Relaxed structures from a DFT study of TiCl4 adsorbed on a free monolayer of h-BN

They can include metastable forms and reference structures, such as a clean host or a free molecule. Learned potentials proposed many of the starting structures, and made any amorphous part.

A slab (B25Cl4N25Ti), relaxed in r2SCAN+rVV10 with the first atom held:
55
Lattice="12.5026 0 0 -6.2513 10.8276 0 0 0 21" pbc="T T F"
B 0 1.444 5.028
N 1.25 0.722 5.043
N 3.751 0.722 5.043
N 6.252 0.722 5.03
N 8.752 0.722 5.01
N 11.253 0.722 5.019
B 2.501 1.444 5.042
B 5.002 1.444 5.035
B 7.502 1.444 5.015
B 10.003 1.442 5.02
N 0.001 2.888 5.014
N 2.501 2.888 5.035
N 5.002 2.888 5.031
N 7.502 2.888 5.006
N 10.003 2.888 5.031
B -1.248 3.61 5.014
B 1.251 3.609 5.025
B 3.751 3.609 5.034
B 6.252 3.609 5.021
B 8.751 3.61 5.013
N -1.25 5.053 5.002
N 1.251 5.053 5.024
N 3.751 5.053 5.033
N 6.252 5.053 5.025
N 8.752 5.053 5.007
B -2.5 5.775 5.012
B 0 5.775 5.017
B 2.501 5.775 5.031
B 5.002 5.775 5.032
B 7.502 5.775 5.021
N -2.5 7.218 5.028
N 0 7.219 5.027
N 2.501 7.219 5.032
N 5.002 7.219 5.035
N 7.502 7.218 5.032
B -3.75 7.94 5.035
B -1.25 7.94 5.032
B 1.251 7.94 5.031
B 3.751 7.94 5.033
B 6.252 7.94 5.036
N -3.75 9.384 5.043
N -1.25 9.384 5.038
N 1.251 9.384 5.03
N 3.751 9.384 5.029
N 6.252 9.384 5.038
B -5.001 10.106 5.043
B -2.5 10.106 5.042
B 0.001 10.106 5.033
B 2.501 10.106 5.023
B 5.001 10.106 5.029
Cl -2.409 4.987 8.348
Cl -0.67 1.878 8.362
Cl 8.27 1.926 8.352
Ti 10.064 2.933 9.057
Cl 10.06 2.94 11.228

A slab (B25Cl4N25Ti), relaxed in r2SCAN+rVV10 with the first atom held:
55
Lattice="12.5026 0 0 -6.2513 10.8276 0 0 0 21" pbc="T T F"
B 0 1.444 5.028
N 1.25 0.723 5.048
N 11.253 0.722 5.013
B 10.002 1.444 5.029
N 0 2.888 5.025
N 10.003 2.888 5.027
B -1.25 3.61 5.022
B 1.251 3.61 5.034
B 8.752 3.61 5.04
N -1.25 5.053 5.033
N 1.251 5.054 5.025
N 8.752 5.053 5.035
B -2.501 5.775 5.043
B 0.001 5.775 5.038
B 2.501 5.775 5.047
B 5.001 10.106 5.038
N 3.751 0.722 5.071
N 6.252 0.722 5.073
N 8.752 0.722 5.05
B 2.5 1.444 5.059
B 5.001 1.444 5.073
B 7.502 1.444 5.062
N 2.5 2.888 5.052
N 5.001 2.888 5.07
N 7.502 2.888 5.058
B 3.751 3.609 5.061
B 6.252 3.609 5.064
N 3.751 5.053 5.059
N 6.252 5.053 5.063
B 5.001 5.775 5.063
B 7.502 5.775 5.054
N -2.5 7.218 5.061
N 0 7.218 5.057
N 2.501 7.219 5.057
N 5.001 7.219 5.061
N 7.502 7.219 5.062
B -3.751 7.94 5.064
B -1.25 7.94 5.065
B 1.25 7.941 5.061
B 3.751 7.941 5.058
B 6.251 7.941 5.06
N -3.751 9.384 5.067
N -1.25 9.384 5.074
N 1.25 9.384 5.066
N 3.751 9.384 5.052
N 6.252 9.384 5.052
B -5.001 10.106 5.056
B -2.501 10.106 5.072
B 0 10.106 5.072
B 2.501 10.106 5.056
Cl 11.46 1.421 8.364
Cl 9.466 4.364 8.384
Cl 0.514 4.623 8.374
Ti -1.185 3.467 9.084
Cl -1.182 3.45 11.255

A slab (B25Cl4N25Ti), relaxed in r2SCAN+rVV10 with the first atom held:
55
Lattice="12.5026 0 0 -6.2513 10.8276 0 0 0 21" pbc="T T F"
B 0 1.444 5.028
N 1.25 0.722 5.035
N 3.751 0.722 5.041
N 6.251 0.722 5.032
N 8.752 0.722 5.02
N 11.252 0.722 5.022
B 2.5 1.444 5.039
B 5.001 1.444 5.034
B 7.501 1.444 5.017
B 10.002 1.444 5.01
N 0 2.888 5.029
N 2.5 2.888 5.04
N 5.001 2.888 5.025
N 7.502 2.887 4.999
N 10.002 2.887 4.992
B -1.251 3.609 5.014
B 1.25 3.61 5.038
B 3.751 3.61 5.033
B 6.251 3.61 5.006
B 8.752 3.608 5.001
N -1.251 5.053 5.022
N 1.25 5.053 5.04
N 3.751 5.053 5.03
N 6.251 5.053 4.994
N 8.751 5.053 5.018
B -2.5 5.775 5.021
B 0 5.775 5.035
B 2.5 5.775 5.038
B 5.001 5.775 5.014
B 7.5 5.776 4.999
N -2.501 7.218 5.02
N 0 7.218 5.04
N 2.5 7.219 5.039
N 5.001 7.219 5.019
N 7.501 7.219 4.994
B -3.751 7.94 5.015
B -1.251 7.94 5.035
B 1.25 7.94 5.041
B 3.75 7.94 5.031
B 6.251 7.94 5.011
N -3.751 9.384 5.031
N -1.251 9.384 5.04
N 1.25 9.384 5.039
N 3.751 9.384 5.03
N 6.251 9.384 5.024
B -5.001 10.106 5.03
B -2.501 10.106 5.038
B 0 10.106 5.038
B 2.5 10.106 5.031
B 5.001 10.106 5.026
Cl 10.141 3.77 8.356
Cl 6.582 3.909 8.351
Cl 8.484 6.923 8.356
Ti 8.401 4.868 9.058
Cl 8.395 4.863 11.23

A slab (B25Cl4N25Ti), relaxed in r2SCAN+rVV10 with the first atom held:
55
Lattice="12.5026 0 0 -6.2513 10.8276 0 0 0 21" pbc="T T F"
B 0 1.444 5.028
N 1.25 0.722 5.028
N 3.75 0.722 5.048
N 6.251 0.722 5.043
N 8.751 0.722 5.015
N 11.252 0.723 5.026
B 2.5 1.444 5.042
B 5.001 1.444 5.049
B 7.501 1.444 5.032
B 10.001 1.444 5.017
N -0.001 2.888 5.024
N 2.5 2.888 5.049
N 7.501 2.888 5.041
N 10.002 2.887 5.016
B -1.251 3.611 5.013
B 1.25 3.61 5.039
B 8.751 3.61 5.032
N -1.251 5.054 5.008
N 1.25 5.053 5.042
N 8.752 5.053 5.038
B -2.501 5.775 5.028
B -0.001 5.775 5.029
N -2.501 7.219 5.04
N 0 7.219 5.039
B -3.751 7.941 5.047
B -1.251 7.941 5.041
B 1.25 7.941 5.046
N -3.751 9.384 5.047
N -1.251 9.384 5.045
N 1.25 9.384 5.042
N 3.75 9.385 5.045
N 6.251 9.385 5.049
B -5.002 10.106 5.042
B -2.501 10.106 5.046
B 0 10.106 5.043
B 2.5 10.107 5.034
B 5.001 10.106 5.041
N 5.001 2.888 5.054
B 3.75 3.61 5.055
B 6.251 3.61 5.052
N 3.75 5.053 5.059
N 6.251 5.053 5.057
B 2.5 5.775 5.053
B 5.001 5.775 5.059
B 7.501 5.775 5.051
N 2.5 7.219 5.052
N 5.001 7.219 5.059
N 7.501 7.219 5.053
B 3.75 7.941 5.053
B 6.251 7.941 5.055
Cl 9.79 0.825 8.375
Cl 0.748 1.655 8.383
Cl -1.701 4.236 8.367
Ti -1.224 2.241 9.086
Cl -1.23 2.248 11.258
